Relaxed surfaces of AgCuZnSnTe4 (I-4)

Miller indices refer to the conventional cell with roughly a = 6.2 Å, c = 12.4 Å. A slab's termination, or an adsorbate's site, needn't be the most stable one. Unless it was free, the lattice is the bulk crystal's, which may come from another functional.

A (101) slab (3 Ag, 3 Cu, 3 Sn, 12 Te and 3 Zn atoms), relaxed in r2SCAN+rVV10 with the first 11 atoms held:
24
Lattice="6.2055 0 0 -3.1028 6.9262 0 0 0 30.3932" pbc="T T F"
Te 4.606 2 11.535
Cu 0 6.914 12.097
Te 1.404 4.858 12.748
Zn 0 2.756 13.484
Te 1.6 0.743 14.045
Sn 3.103 5.524 14.871
Te -1.404 3.425 15.608
Ag 3.103 1.366 16.258
Te 1.503 6.146 17.083
Cu 0 4.134 17.645
Te 1.404 2.078 18.296
Te 4.679 0.583 7.204
Te 1.575 3.413 8.291
Zn 0.417 5.69 8.549
Sn 0.003 1.375 9.293
Te -1.505 6.148 10.194
Ag 2.951 4.012 10.571
Zn 6.17 0.005 19.031
Te -1.524 4.881 19.589
Sn 3.069 2.735 20.441
Te 4.712 0.573 21.178
Ag 0.33 4.905 21.518
Cu 0.16 2.127 22.098
Te 2.038 3.401 22.956

A (101) slab (6 Ag, 6 Cu, 6 Sn, 24 Te and 6 Zn atoms), relaxed in r2SCAN+rVV10 with the first 22 atoms held:
48
Lattice="7.5894 0 0 -2.5154 11.3265 0 0 0 31.0441" pbc="T T F"
Te 2.479 0.642 12.186
Te 5.016 6.305 12.186
Cu 1.258 2.836 12.748
Cu 3.795 8.5 12.748
Te 6.396 2.396 13.399
Te 1.344 8.06 13.399
Zn 5.052 4.536 14.135
Zn 0 10.2 14.135
Te 2.561 3.9 14.696
Te 5.098 9.563 14.696
Sn 6.31 0.573 15.522
Sn 1.258 6.236 15.522
Te 6.236 5.544 16.259
Te 1.184 11.207 16.259
Ag 2.515 2.273 16.909
Ag 5.052 7.936 16.909
Te -0.058 1.779 17.734
Te 2.479 7.442 17.734
Cu 6.31 3.973 18.296
Cu 1.258 9.636 18.296
Te 3.859 3.533 18.947
Te -1.193 9.196 18.947
Te 3.676 6.812 7.786
Te 1.224 1.114 7.959
Te 5.018 2.899 8.842
Te -0.082 8.396 8.864
Zn 2.459 8.589 9.136
Zn -0.018 2.888 9.338
Cu 3.067 1.416 9.664
Sn 3.776 5.174 9.95
Sn -1.307 10.569 10.045
Te 3.617 10.145 10.811
Te 1.168 4.548 10.852
Ag 5.09 1.371 11.252
Ag -0.075 7.036 11.254
Zn 0.012 0.007 19.732
Zn 2.588 5.693 19.759
Te 0.042 5.061 20.195
Te 2.56 10.757 20.199
Sn -1.357 7.349 21.084
Sn 3.852 1.791 21.165
Te 1.196 1.122 21.794
Te 3.677 6.688 21.89
Ag 1.966 8.872 22.014
Ag -0.671 3.317 22.104
Cu -0.47 10.293 22.6
Te 4.845 2.511 23.542
Te -0.17 8.057 23.483

A (112) slab (3 Ag, 3 Cu, 3 Sn, 12 Te and 3 Zn atoms), relaxed in r2SCAN+rVV10 with the first 8 atoms held:
24
Lattice="7.5894 0 0 0 8.776 0 0 0 22.5691" pbc="T T F"
Ag 2.515 0 10.78
Cu 6.31 2.194 10.78
Zn 2.515 4.388 10.78
Sn 6.31 6.582 10.78
Te 3.859 2.264 11.563
Te 0.024 4.249 11.617
Te 7.532 0.139 11.732
Te 3.699 6.512 11.789
Sn 1.287 2.376 6.583
Zn 5.072 0.168 7.835
Ag 5.021 4.417 7.79
Te 6.407 6.741 7.925
Cu 1.312 6.785 7.886
Te 2.551 0.152 7.967
Te 2.391 4.552 8.145
Te 6.491 2.234 8.204
Sn 3.806 2.15 14.38
Ag 7.498 4.319 14.409
Cu 3.78 6.493 14.389
Zn 0.002 8.6 14.366
Te 1.361 6.531 15.157
Te 1.171 2.024 15.325
Te 5.06 8.569 15.291
Te 4.942 4.452 15.467

A (213) slab (5 Ag, 5 Cu, 5 Sn, 20 Te and 5 Zn atoms), relaxed in r2SCAN+rVV10 with the first 15 atoms held:
40
Lattice="7.5894 0 0 2.537 13.6421 0 0 0 25.7192" pbc="T T F"
Te 6.236 9.313 11.034
Cu 6.31 0.238 11.231
Te 2.479 11.647 11.61
Zn 2.515 2.355 11.806
Te 3.859 0.101 12.004
Sn 6.31 4.472 12.382
Te 7.613 2.002 12.578
Ag 2.515 6.589 12.958
Te 3.699 4.139 13.337
Cu 6.31 8.706 13.534
Te 7.532 6.473 13.913
Zn 2.515 10.823 14.109
Te 3.859 8.569 14.307
Sn 6.31 12.94 14.685
Te 7.613 10.47 14.881
Sn 1.236 1.16 7.237
Te 8.73 10.18 7.377
Te 4.903 12.236 7.764
Zn 7.431 12.348 7.874
Te 6.358 0.673 8.697
Ag 4.952 2.909 8.909
Te 2.315 2.983 9.264
Cu 1.221 5.193 9.53
Te 6.325 5.15 9.601
Zn 5.068 7.323 10.031
Sn 8.844 9.674 10.016
Te 2.532 7.174 10.225
Ag 5.04 11.842 10.478
Ag 7.239 1.519 15.261
Te 3.68 12.649 15.619
Cu 3.676 3.347 15.8
Zn 7.479 5.399 16.345
Te 4.83 1.128 16.45
Te 1.285 3.244 16.601
Sn 3.616 7.483 16.926
Cu 4.481 10.893 17.135
Te 4.974 5.056 17.212
Ag 6.909 9.331 17.214
Te 8.603 7.241 17.868
Te 4.738 9.177 18.828

A (102) slab (5 Ag, 5 Cu, 5 Sn, 20 Te and 5 Zn atoms), relaxed in r2SCAN+rVV10 with the first 8 atoms held:
40
Lattice="6.2055 0 0 0 17.5332 0 0 0 23.3753" pbc="T T F"
Te 1.6 2.286 11.583
Zn 0 4.374 11.688
Te 1.404 6.6 11.655
Cu 0 8.757 11.688
Ag 0 13.141 11.688
Te 1.699 15.299 11.723
Sn 0 17.524 11.688
Te 1.503 10.844 11.792
Te 1.51 6.856 6.786
Te 2 2.339 7.094
Te 1.566 11.023 7.237
Te 1.589 15.3 7.156
Ag 0.59 0.181 7.912
Zn 0.348 8.864 7.937
Cu 0.484 13.215 7.919
Sn 0.815 4.547 8.128
Ag 2.823 6.452 9.252
Zn 2.915 15.386 9.335
Te 4.531 0.015 9.434
Cu 3.036 2.131 9.443
Te 4.685 13.343 9.408
Te 4.64 4.298 9.549
Sn 3.148 11.025 9.537
Te 4.645 8.623 9.618
Te 4.712 8.919 13.79
Te 4.568 13.206 13.838
Cu 3.15 15.312 13.841
Te 4.771 4.223 13.89
Sn 3.194 6.559 13.888
Zn 3.055 11.047 13.95
Te 4.574 17.473 13.969
Ag 2.83 2.175 14.12
Cu 0.555 4.338 15.422
Zn 0.494 0.045 15.514
Ag 0.574 8.788 15.544
Te 1.802 15.402 16.017
Te 1.746 6.412 16.197
Te 1.787 11.113 16.21
Sn 6.122 13.271 16.27
Te 1.404 2.213 16.428

A (123) slab (5 Ag, 5 Cu, 5 Sn, 20 Te and 5 Zn atoms), relaxed in r2SCAN+rVV10 with the first 15 atoms held:
40
Lattice="7.5894 0 0 -2.537 13.6421 0 0 0 25.6082" pbc="T T F"
Sn 3.773 9.17 10.923
Te 6.224 4.662 11.338
Ag -0.022 7.053 11.499
Te 2.47 2.733 11.806
Cu 3.773 4.936 12.075
Te 6.384 0.505 12.234
Zn -0.022 2.819 12.65
Te 0.014 11.843 12.92
Sn 3.773 0.702 13.226
Te 3.687 9.836 13.641
Ag 5.031 12.227 13.802
Te -0.067 7.907 14.109
Cu 1.236 10.11 14.378
Te 3.847 5.679 14.538
Zn 5.031 7.993 14.954
Te 5.19 5.667 7.265
Te 1.353 3.587 7.559
Te 5.148 1.202 8.19
Zn 2.92 5.384 8.455
Sn 6.395 3.59 8.699
Te -1.371 13.053 8.879
Ag 2.635 1.713 9.204
Cu 6.133 6.715 9.319
Te 2.53 11.084 9.34
Cu 3.848 13.271 9.782
Te -1.208 9.128 9.959
Zn 0.13 11.568 10.308
Te 2.538 6.65 10.662
Te 0.099 3.327 15.235
Sn 1.237 5.899 15.604
Ag 5.052 3.584 15.652
Te 3.758 1.25 16.032
Cu 1.264 1.288 16.088
Te 5.092 12.82 16.528
Zn 2.561 12.757 16.662
Te 1.237 10.621 16.902
Te 5.218 8.393 17.54
Ag 2.536 8.386 17.794
Te 0.917 6.317 18.249
Sn -1.291 10.898 18.4

A (211) slab (4 Ag, 4 Cu, 4 Sn, 16 Te and 4 Zn atoms), relaxed in r2SCAN+rVV10 with the first 12 atoms held:
32
Lattice="7.5894 0 0 -0.0216 11.6024 0 0 0 25" pbc="T T F"
Te 6.224 10.022 10.799
Cu 3.773 10.773 11.03
Te 5.088 5.695 11.475
Ag 2.515 6.629 11.707
Te 3.869 1.577 11.937
Sn 1.258 2.485 12.384
Te 2.47 9.22 12.616
Zn 7.568 9.943 13.061
Te 1.171 5.048 13.507
Cu 6.31 5.799 13.738
Te 0.036 0.721 14.183
Ag 5.052 1.655 14.415
Te 4.697 6.635 7.396
Te 3.934 3.926 7.939
Zn 2.832 8.268 8.388
Te 3.064 10.74 8.498
Cu 1.709 4.067 9
Te 1.167 6.509 9.218
Ag 0.7 11.29 9.588
Sn 6.217 7.437 9.724
Te 0.011 2.423 9.866
Zn 5.065 3.363 10.305
Te 6.248 8.226 14.538
Sn 3.651 9.132 15.172
Te 4.988 4.304 15.287
Zn 2.444 4.843 15.832
Cu 1.8 1.183 15.959
Ag 0.421 7.903 16.419
Te 3.896 11.572 16.422
Te 2.844 7.219 17.066
Sn 6.064 2.687 17.31
Te 1.295 3.159 17.456

A (114) slab (5 Ag, 5 Cu, 5 Sn, 20 Te and 5 Zn atoms), relaxed in r2SCAN+rVV10 with the first 16 atoms held:
40
Lattice="8.776 0 0 4.388 10.7407 0 0 0 25.9061" pbc="T T F"
Te 6.512 8.162 10.957
Cu 6.582 10.733 11.036
Sn 10.97 10.733 11.036
Te 11.04 7.935 11.117
Te 4.249 0.827 12.341
Te 8.914 0.942 12.26
Ag 4.388 3.57 12.301
Zn 8.776 3.57 12.301
Te 2.124 4.576 13.487
Te 6.652 4.35 13.646
Sn 6.582 7.148 13.566
Cu 10.97 7.148 13.566
Te 8.914 8.097 14.789
Ag 4.388 10.725 14.831
Zn 8.776 10.725 14.831
Te 4.249 7.982 14.871
Te 3.598 7.836 7.128
Te 9.565 8.016 7.077
Zn 8.965 10.34 7.941
Sn 2.191 3.671 8.009
Ag 4.457 10.224 7.953
Te 6.643 1.103 8.464
Te 2.363 0.74 8.578
Cu 6.555 3.489 9.278
Zn 4.313 7.219 9.641
Ag 8.777 7.267 9.648
Te 4.361 4.568 9.734
Te 8.797 4.456 9.822
Te 2.28 0.987 15.995
Te 6.486 1.093 15.976
Cu 6.59 3.685 16.137
Sn 2.086 3.821 16.191
Zn 4.402 7.007 17.39
Ag 8.491 7.185 17.374
Te 4.478 4.393 17.474
Te 8.55 4.404 17.603
Cu 6.063 10.079 17.715
Sn 12.267 10.449 18.064
Te 10.952 8.019 18.413
Te 6.326 7.954 18.863
